Relaxed crystal structures

Rb2Li2GeO4 (P-1), relaxed in r2SCAN+rVV10:
{"group": "P-1", "cell": {"a": 5.573, "b": 5.697, "c": 8.723, "alpha": 83.52, "beta": 73.94, "gamma": 85.31}, "sites": [["Rb", "2i", 0.0266, 0.1515, 0.2691], ["Rb", "2i", 0.2855, 0.7223, 0.0236], ["Li", "2i", 0.1948, 0.5899, 0.4205], ["Li", "2i", 0.4252, 0.1829, 0.4397], ["Ge", "2i", 0.3552, 0.3146, 0.725], ["O", "2i", 0.1312, 0.3582, 0.6116], ["O", "2i", 0.2281, 0.2015, 0.9216], ["O", "2i", 0.3995, 0.8676, 0.3917], ["O", "2i", 0.4875, 0.4271, 0.2772]]}

K2Pb2Ge2O7 (P-3), relaxed in r2SCAN+rVV10:
{"group": "P-3", "cell": {"a": 5.755, "c": 7.805}, "sites": [["K", "2d", "1/3", "2/3", 0.4226], ["Pb", "2d", "1/3", "2/3", 0.8837], ["Ge", "2c", 0, 0, 0.228], ["O", "1a", 0, 0, 0], ["O", "6g", 0.1164, 0.3292, 0.7056]]}

CaY2Ge4O12 (Cmme), relaxed in r2SCAN+rVV10:
{"group": "Cmme", "cell": {"a": 14.115, "b": 14.132, "c": 5.058}, "sites": [["Ca", "4c", 0, 0, 0], ["Y", "4a", 0.25, 0, 0], ["Y", "4e", 0.25, 0.25, 0], ["Ge", "16o", 0.1141, 0.1354, 0.4962], ["O", "8m", 0, 0.1305, 0.6504], ["O", "8n", 0.1256, 0.25, 0.335], ["O", "16o", 0.1222, 0.054, 0.2468], ["O", "16o", 0.1932, 0.1345, 0.7569]]}

Sr3Ge2O7 (I4/mmm), relaxed in r2SCAN+rVV10:
{"group": "I4/mmm", "cell": {"a": 3.81, "c": 19.884}, "sites": [["Sr", "2a", 0, 0, 0], ["Sr", "4e", 0, 0, 0.184], ["Ge", "4e", 0, 0, 0.404], ["O", "2b", 0, 0, 0.5], ["O", "4e", 0, 0, 0.3091], ["O", "8g", 0, 0.5, 0.0947]]}

Sr3Ge2O7 (P21/c), relaxed in r2SCAN+rVV10:
{"group": "P2_1/a", "cell": {"a": 11.27, "b": 9.492, "c": 8.333, "beta": 119.84}, "sites": [["Sr", "4e", 0.009, 0.0598, 0.283], ["Sr", "4e", 0.1674, 0.5751, 0.2114], ["Sr", "4e", 0.3387, 0.9093, 0.285], ["Ge", "4e", 0.299, 0.2379, 0.4328], ["Ge", "4e", 0.091, 0.2162, 0.9815], ["O", "4e", 0.3591, 0.4036, 0.4212], ["O", "4e", 0.1773, 0.2404, 0.504], ["O", "4e", 0.4123, 0.1014, 0.5489], ["O", "4e", 0.2057, 0.15, 0.2093], ["O", "4e", 0.0981, 0.3988, 0.9723], ["O", "4e", 0.1447, 0.1448, 0.8371], ["O", "4e", 0.9269, 0.1594, 0.9283]]}

Bi2GeO5 (Cmc21), relaxed in r2SCAN+rVV10:
{"group": "Cmc2_1", "cell": {"a": 15.663, "b": 5.477, "c": 5.348}, "sites": [["Bi", "8b", 0.1681, 0.2229, 0], ["Ge", "4a", 0, 0.3131, 0.4732], ["O", "4a", 0, 0.4101, 0.7929], ["O", "8b", 0.0968, 0.1711, 0.4198], ["O", "8b", 0.2487, 0.0104, 0.7299]]}
